Relaxed structures: P21/c Bi2O3(010) on P3221 SiO2(10-10)

2 cells of Bi2O3(010) on 3 of SiO2(10-10), with [101] along [1-21-3]; the film is strained by +0.9% and −3.2% in the plane and +0.8% along its normal. The learned potential PET-MAD placed the film on the substrate, for up to three pairs of terminations. DFT then relaxed up to 6 Å on each side of the interface, with the rest of the substrate held and the rest of the film rigid, and the same atoms of each slab alone.

The interface (40 Bi, 150 O and 45 Si atoms), relaxed in r2SCAN+rVV10:
235
Lattice="4.874 5.3827 0 -9.748 5.3827 0 0 0 56" pbc="T T F"
O -5.275 4.505 7.193
O -0.401 4.505 7.193
O -5.275 9.888 7.193
Si -4.905 3.753 8.444
Si -0.031 3.753 8.444
Si -4.905 9.136 8.444
O -0.739 2.419 8.986
O -5.613 7.802 8.986
O -0.739 7.802 8.986
O -3.799 4.196 9.54
O 1.075 4.196 9.54
O -3.799 9.578 9.54
O -7.62 6.56 10.13
O -2.746 6.56 10.13
O 2.128 6.56 10.13
Si -1.279 1.794 10.376
Si -6.153 7.177 10.376
Si -1.279 7.177 10.376
Si -8.588 5.38 10.652
Si -3.714 5.38 10.652
Si 1.16 5.38 10.652
O -0.319 0.599 10.882
O -5.193 5.982 10.882
O -0.319 5.982 10.882
O -1.312 2.972 11.478
O -6.186 8.355 11.478
O -1.312 8.355 11.478
O -8.052 4.76 12.035
O -3.178 4.76 12.035
O 1.696 4.76 12.035
Si -2.255 3.579 12.638
Si 2.619 3.579 12.638
Si -2.255 8.961 12.638
O -3.198 2.396 13.203
O 1.676 2.396 13.203
O -3.198 7.778 13.203
O -6.204 4.193 13.803
O -1.33 4.193 13.803
O 3.544 4.193 13.803
O -0.345 1.19 14.371
O -5.219 6.573 14.371
O -0.345 6.573 14.371
Si 1.132 1.794 14.597
Si -3.742 7.177 14.597
Si 1.132 7.177 14.597
Si -6.179 5.383 14.898
Si -1.305 5.383 14.898
Si 3.569 5.383 14.898
O -7.656 5.987 15.123
O -2.782 5.987 15.123
O 2.092 5.987 15.123
O -3.767 2.984 15.692
O 1.107 2.984 15.692
O -3.767 8.367 15.692
O -5.636 4.779 16.29
O -0.762 4.779 16.29
O 4.112 4.779 16.29
Si -4.701 3.589 16.858
Si 0.173 3.589 16.858
Si -4.701 8.971 16.858
O -0.762 2.398 17.426
O -5.636 7.781 17.426
O -0.762 7.781 17.426
O -3.767 4.193 18.024
O 1.107 4.193 18.024
O -3.767 9.575 18.024
O -7.656 6.573 18.592
O -2.782 6.573 18.592
O 2.092 6.573 18.592
Si -1.305 1.794 18.819
Si -6.179 7.177 18.819
Si -1.305 7.177 18.819
Si -8.616 5.383 19.118
Si -3.742 5.383 19.118
Si 1.132 5.383 19.118
O -0.345 0.604 19.344
O -5.219 5.987 19.344
O -0.345 5.987 19.344
O -1.33 2.984 19.913
O -6.204 8.367 19.913
O -1.33 8.367 19.913
O -8.073 4.779 20.511
O -3.199 4.779 20.511
O 1.675 4.779 20.511
Si -2.264 3.589 21.079
Si 2.61 3.589 21.079
Si -2.264 8.971 21.079
O -3.199 2.398 21.647
O 1.675 2.398 21.647
O -3.199 7.781 21.647
O -6.204 4.193 22.245
O -1.33 4.193 22.245
O 3.544 4.193 22.245
O -0.345 1.19 22.814
O -5.219 6.573 22.814
O -0.345 6.573 22.814
Si 1.132 1.794 23.039
Si -3.742 7.177 23.039
Si 1.132 7.177 23.039
Si -6.182 5.389 23.338
Si -1.299 5.407 23.328
Si 3.576 5.379 23.325
O -7.658 5.997 23.545
O 2.078 5.953 23.465
O -2.774 5.967 23.566
O 0.994 2.949 24.162
O -3.855 2.952 24.164
O -3.799 8.319 24.167
O -5.655 4.809 24.724
O 4.135 4.768 24.68
O -0.62 4.88 24.83
Si -0.107 3.256 25.269
Si -4.8 3.59 25.341
Si -4.744 8.94 25.337
O -1.36 2.316 25.437
O -0.957 7.804 25.812
O -5.78 7.88 25.926
O 1.644 6.092 26.081
Si 0.276 5.402 26.423
O -3.887 4.17 26.524
O -3.777 9.564 26.464
O -7.912 6.702 26.649
O 0.482 3.812 26.666
Si -1.937 1.472 26.766
O -3.122 6.644 26.894
O -0.708 0.51 27.121
Si -1.687 7.338 27.23
Si -8.874 5.575 27.299
Si -6.46 7.217 27.267
O -0.702 5.988 27.512
Si -3.992 5.42 27.595
O -5.538 5.896 27.628
O -2.455 2.246 28.017
O -1.65 8.333 28.43
O -6.588 8.104 28.569
O -8.567 5.405 28.844
O -3.377 5.069 29.048
Bi -1.509 3.661 29.487
Bi -3.747 8.639 29.58
Bi -7.18 6.605 30.548
O 0.169 2.423 30.727
Bi -0.069 6.69 30.703
O -2.597 2.414 30.803
O -5.083 7.34 30.885
O -2.315 7.494 30.976
Bi -1.344 0.759 31.344
O -5.885 4.897 31.445
O -1.172 4.922 31.363
O -3.677 9.847 31.38
O 1.512 5.223 31.515
Bi -3.841 5.802 31.529
Bi 0.527 3.561 32.475
O -0.142 7.537 32.641
O -7.473 7.59 32.585
Bi -2.078 8.86 32.604
O -1.403 1.683 33.299
O -3.931 7.102 33.399
Bi -3.153 3.309 33.547
Bi -5.599 8.713 33.505
Bi -7.346 5.931 34.711
Bi -0.048 5.901 34.708
O -4.864 4.645 34.772
O 2.447 4.645 34.772
O -2.09 4.857 34.79
O -4.525 10.246 34.799
O -3.532 2.235 35.33
O -5.969 7.618 35.33
Bi -1.071 0.977 35.426
O 1.011 2.007 35.407
Bi -3.508 6.359 35.426
O -1.426 7.39 35.407
Bi -5.253 3.558 36.577
Bi 2.058 3.558 36.577
O -7.003 4.944 36.682
O 0.308 4.944 36.682
O -3.352 4.947 37.481
O 3.959 4.947 37.481
Bi -1.6 3.561 37.59
Bi -4.037 8.944 37.59
Bi -7.163 6.359 38.739
Bi 0.148 6.359 38.739
O -2.644 2.011 38.759
O 0.123 2.235 38.834
O -5.081 7.393 38.759
O -2.314 7.618 38.834
O -1.207 4.646 39.394
O -3.644 10.029 39.394
O -5.756 4.882 39.472
O 1.555 4.882 39.472
Bi -3.679 5.907 39.488
Bi 3.632 5.907 39.488
Bi 0.511 3.323 40.637
Bi -1.926 8.706 40.637
O -7.481 7.322 40.746
O -0.17 7.322 40.746
O -1.388 1.94 41.54
O -3.825 7.323 41.54
Bi -3.146 3.325 41.647
Bi -5.583 8.707 41.647
O -2.1 4.88 42.817
Bi -7.333 5.906 42.796
Bi -0.022 5.906 42.796
O -4.537 10.263 42.817
O -4.864 4.645 42.891
O 2.447 4.645 42.891
O -3.532 2.235 43.45
O -5.969 7.618 43.45
Bi -1.071 0.977 43.546
O 1.011 2.007 43.527
Bi -3.508 6.359 43.546
O -1.426 7.39 43.527
Bi -5.281 3.553 44.678
Bi 2.03 3.553 44.678
O -6.999 4.91 44.767
O 0.312 4.91 44.767
O -3.394 4.982 45.725
O 3.917 4.982 45.725
Bi -1.536 3.593 45.77
Bi -3.973 8.975 45.77
O -2.528 1.981 46.916
O 0.134 2.338 46.93
O -4.965 7.364 46.916
O -2.303 7.721 46.93
Bi -7.08 6.519 46.988
Bi 0.231 6.519 46.988
O -8.518 4.787 47.473
O -1.207 4.787 47.473
Bi -3.571 5.881 47.617
Bi 3.74 5.881 47.617
O -5.731 4.962 47.772
O 1.58 4.962 47.772
Bi 0.6 3.38 48.735
Bi -1.837 8.762 48.735
O -7.479 7.513 48.81
O -0.168 7.513 48.81

The strained slab of P21/c Bi2O3(010) alone (40 Bi and 60 O atoms), relaxed in r2SCAN+rVV10:
100
Lattice="4.874 5.3827 0 -9.748 5.3827 0 0 0 33.6" pbc="T T F"
O -3.36 4.767 7.12
O 3.95 4.767 7.12
Bi -1.697 3.498 7.201
Bi -4.135 8.881 7.201
O -2.696 1.928 8.152
O -5.133 7.311 8.153
Bi -7.296 6.389 8.301
Bi 0.015 6.39 8.3
O 0.07 2.119 8.448
O -2.368 7.503 8.448
Bi -3.787 5.75 8.936
Bi 3.523 5.751 8.936
O -1.253 4.553 9.007
O -5.906 4.895 8.969
O 1.405 4.896 8.969
O -3.69 9.935 9.008
Bi 0.431 3.298 10.154
O -7.47 7.3 10.174
O -0.159 7.3 10.174
Bi -2.006 8.681 10.155
O -1.43 1.987 11.151
Bi -3.144 3.342 11.236
O -3.867 7.37 11.151
Bi -5.581 8.725 11.236
O -2.138 4.886 12.402
Bi -7.36 5.905 12.391
Bi -0.049 5.905 12.39
O -4.575 10.268 12.402
O -4.901 4.659 12.459
O 2.41 4.659 12.459
O -3.569 2.249 13.018
O -6.006 7.632 13.018
Bi -1.108 0.991 13.114
O 0.974 2.021 13.094
Bi -3.545 6.373 13.114
O -1.463 7.404 13.094
Bi -5.29 3.572 14.264
Bi 2.021 3.572 14.264
O -7.04 4.958 14.369
O 0.271 4.958 14.369
O -3.389 4.961 15.169
O 3.922 4.961 15.169
Bi -1.637 3.575 15.277
Bi -4.074 8.958 15.277
O -2.681 2.024 16.446
Bi -7.2 6.373 16.427
Bi 0.111 6.373 16.427
O -5.118 7.407 16.446
O 0.085 2.249 16.521
O -2.352 7.632 16.521
O -1.244 4.66 17.081
O -3.681 10.043 17.081
O -5.793 4.896 17.159
O 1.518 4.896 17.159
Bi -3.716 5.921 17.175
Bi 3.595 5.921 17.175
Bi 0.473 3.337 18.325
Bi -1.964 8.72 18.325
O -7.518 7.336 18.433
O -0.207 7.336 18.433
O -1.426 1.954 19.228
O -3.863 7.337 19.228
Bi -3.183 3.339 19.334
Bi -5.62 8.721 19.334
O -2.137 4.894 20.504
Bi -7.37 5.92 20.483
Bi -0.059 5.92 20.483
O -4.574 10.276 20.504
O -4.901 4.659 20.579
O 2.41 4.659 20.579
O -3.569 2.249 21.137
O -6.006 7.632 21.137
Bi -1.108 0.991 21.233
O 0.974 2.021 21.214
Bi -3.545 6.373 21.233
O -1.463 7.404 21.214
Bi -5.318 3.567 22.365
Bi 1.993 3.567 22.365
O -7.036 4.924 22.454
O 0.275 4.924 22.454
O -3.432 4.996 23.412
O 3.879 4.996 23.412
Bi -1.573 3.607 23.457
Bi -4.01 8.989 23.457
O -2.565 1.995 24.603
O 0.097 2.352 24.617
O -5.002 7.378 24.603
O -2.34 7.735 24.617
Bi -7.117 6.533 24.675
Bi 0.194 6.533 24.675
O -8.556 4.801 25.16
O -1.244 4.801 25.16
Bi -3.608 5.895 25.304
Bi 3.703 5.895 25.304
O -5.768 4.976 25.459
O 1.543 4.976 25.459
Bi 0.563 3.393 26.422
Bi -1.874 8.776 26.422
O -7.517 7.527 26.498
O -0.206 7.527 26.498

The interface (40 Bi, 150 O and 45 Si atoms), relaxed in r2SCAN+rVV10:
235
Lattice="4.874 5.3827 0 -9.748 5.3827 0 0 0 56" pbc="T T F"
O -3.89 3.945 7.508
O 0.984 3.945 7.508
O -3.89 9.328 7.508
O -6.995 6.143 7.746
O -2.121 6.143 7.746
O 2.753 6.143 7.746
Si -8.28 5.165 8.297
Si -3.406 5.165 8.297
Si 1.468 5.165 8.297
Si -1.035 1.584 8.515
Si -5.91 6.967 8.515
Si -1.035 6.967 8.515
O 0.406 1.032 8.603
O -4.468 6.415 8.603
O 0.406 6.415 8.603
O -1.316 2.802 9.459
O -6.19 8.185 9.459
O -1.316 8.185 9.459
O -7.778 4.863 9.861
O -2.904 4.863 9.861
O 1.97 4.863 9.861
Si -2.238 3.586 10.556
Si 2.636 3.586 10.556
Si -2.238 8.969 10.556
O -3.248 2.47 11.131
O 1.626 2.47 11.131
O -3.248 7.852 11.131
O -6.176 4.16 11.743
O -1.302 4.16 11.743
O 3.572 4.16 11.743
O -0.342 1.18 12.266
O -5.216 6.563 12.266
O -0.342 6.563 12.266
Si 1.129 1.802 12.511
Si -3.745 7.185 12.511
Si 1.129 7.185 12.511
Si -6.179 5.383 12.812
Si -1.305 5.383 12.812
Si 3.569 5.383 12.812
O -7.656 5.987 13.037
O -2.782 5.987 13.037
O 2.092 5.987 13.037
O -3.767 2.984 13.606
O 1.107 2.984 13.606
O -3.767 8.367 13.606
O -5.636 4.779 14.204
O -0.762 4.779 14.204
O 4.112 4.779 14.204
Si -4.701 3.589 14.772
Si 0.173 3.589 14.772
Si -4.701 8.971 14.772
O -0.762 2.398 15.34
O -5.636 7.781 15.34
O -0.762 7.781 15.34
O -3.767 4.193 15.938
O 1.107 4.193 15.938
O -3.767 9.575 15.938
O -7.656 6.573 16.507
O -2.782 6.573 16.507
O 2.092 6.573 16.507
Si -1.305 1.794 16.733
Si -6.179 7.177 16.733
Si -1.305 7.177 16.733
Si -8.616 5.383 17.033
Si -3.742 5.383 17.033
Si 1.132 5.383 17.033
O -0.345 0.604 17.259
O -5.219 5.987 17.259
O -0.345 5.987 17.259
O -1.33 2.984 17.827
O -6.204 8.367 17.827
O -1.33 8.367 17.827
O -8.073 4.779 18.425
O -3.199 4.779 18.425
O 1.675 4.779 18.425
Si -2.264 3.589 18.993
Si 2.61 3.589 18.993
Si -2.264 8.971 18.993
O -3.199 2.398 19.561
O 1.675 2.398 19.561
O -3.199 7.781 19.561
O -6.204 4.193 20.159
O -1.33 4.193 20.159
O 3.544 4.193 20.159
O -0.345 1.19 20.728
O -5.219 6.573 20.728
O -0.345 6.573 20.728
Si 1.132 1.794 20.954
Si -3.742 7.177 20.954
Si 1.132 7.177 20.954
Si -6.179 5.383 21.254
Si -1.305 5.383 21.254
Si 3.569 5.383 21.254
O -7.656 5.987 21.48
O -2.782 5.987 21.48
O 2.092 5.987 21.48
O -3.767 2.984 22.048
O 1.107 2.984 22.048
O -3.767 8.367 22.048
O -0.792 4.746 22.647
O -5.601 4.825 22.644
O 4.15 4.8 22.642
Si -4.699 3.617 23.207
Si 0.174 3.571 23.199
Si -4.543 9.118 23.265
O -0.776 7.804 23.72
O -0.715 2.369 23.822
O -5.388 8.143 24.232
O -3.429 9.866 24.165
O 1.215 4.168 24.256
O -3.835 4.23 24.441
O -2.753 6.6 24.931
O 2.238 6.436 25.037
O -7.48 6.83 25.051
Si -1.249 7.15 25.114
Si -1.146 1.657 25.198
Si 1.161 5.282 25.401
Si -8.297 5.49 25.439
Si -3.737 5.468 25.505
O -0.319 5.893 25.48
Si -6.05 7.433 25.522
O -0.105 0.546 25.699
O -5.129 6.143 25.893
O -1.348 2.872 26.295
O -1.087 8.223 26.29
O -7.618 4.777 26.707
O 1.416 4.585 26.802
O -3.119 4.735 26.84
O -6.241 8.415 26.806
Si -2.738 3.202 27.007
Si -2.01 8.859 27.487
Si 2.162 3.435 27.695
O 1.277 2.132 27.921
O -3.432 2.196 27.92
O -3.156 7.921 28.039
O -5.915 4.046 28.669
O 2.259 4.289 29.096
Bi 0.156 5.61 29.196
Bi -7.851 5.811 29.226
O -6.417 7.04 30.143
Bi -1.637 2.511 30.331
Bi -3.948 7.916 30.267
O -1.651 6.815 30.386
O 1.068 6.9 30.523
O 0.61 1.432 30.65
Bi -5.258 3.264 30.765
O -0.287 4.292 30.812
O -3.023 4.078 30.977
O -7.68 4.253 31.127
Bi 2.286 3.215 31.151
O -5.459 9.409 31.229
Bi -2.018 5.623 32.142
O -1.464 1.635 32.282
O -3.772 6.863 32.286
Bi -9.388 5.604 32.361
O -0.19 7.299 33.026
O -7.397 7.123 33.066
Bi -5.708 5.642 33.214
Bi 1.49 5.804 33.161
Bi -3.948 8.471 34.35
Bi -1.515 3.136 34.363
O 0.548 4.152 34.375
O -3.989 4.378 34.424
O 3.322 4.378 34.424
O -6.766 4.187 34.478
O -5.321 6.788 34.982
O 1.99 6.788 34.982
O -0.116 1.633 35.059
Bi 1.966 2.664 35.078
O -2.553 7.016 35.059
Bi -0.471 8.046 35.078
Bi -3.6 5.465 36.228
Bi 3.711 5.465 36.228
O -1.85 4.079 36.334
O -4.287 9.461 36.334
O -5.501 4.076 37.133
O 1.81 4.076 37.133
Bi -7.253 5.462 37.242
Bi 0.058 5.462 37.242
Bi -1.69 2.664 38.391
O -6.209 7.013 38.411
O 1.102 7.013 38.411
Bi -4.127 8.047 38.391
O 0.772 1.405 38.486
O -1.665 6.788 38.486
O -7.646 4.377 39.046
O -0.335 4.377 39.046
Bi -5.174 3.116 39.14
Bi 2.137 3.116 39.14
O -3.097 4.141 39.124
O -5.534 9.524 39.124
Bi -9.364 5.7 40.289
Bi -2.053 5.7 40.289
O -1.372 1.702 40.398
O -3.809 7.084 40.398
O -7.465 7.083 41.192
O -0.153 7.083 41.192
Bi -5.707 5.698 41.299
Bi 1.604 5.698 41.299
Bi -1.52 3.117 42.448
Bi -3.957 8.499 42.448
O -6.753 4.143 42.469
O 0.558 4.143 42.469
O -3.989 4.378 42.543
O 3.322 4.378 42.543
O -5.321 6.788 43.102
O 1.99 6.788 43.102
O -0.116 1.633 43.179
Bi 1.966 2.664 43.198
O -2.553 7.016 43.179
Bi -0.471 8.046 43.198
Bi -3.572 5.47 44.33
Bi 3.739 5.47 44.33
O -1.854 4.113 44.418
O -4.291 9.496 44.418
O -5.459 4.041 45.377
O 1.852 4.041 45.377
Bi -7.317 5.431 45.422
Bi -0.006 5.431 45.422
O 0.761 1.302 46.582
Bi -1.773 2.504 46.64
O -1.676 6.685 46.582
O -6.325 7.042 46.568
O 0.986 7.042 46.568
Bi -4.21 7.887 46.64
O -7.646 4.236 47.125
O -0.335 4.236 47.125
Bi -5.282 3.142 47.269
Bi 2.029 3.142 47.269
O -3.122 4.061 47.424
O -5.559 9.444 47.424
Bi -9.453 5.644 48.387
Bi -2.142 5.644 48.387
O -1.373 1.51 48.462
O -3.811 6.893 48.462
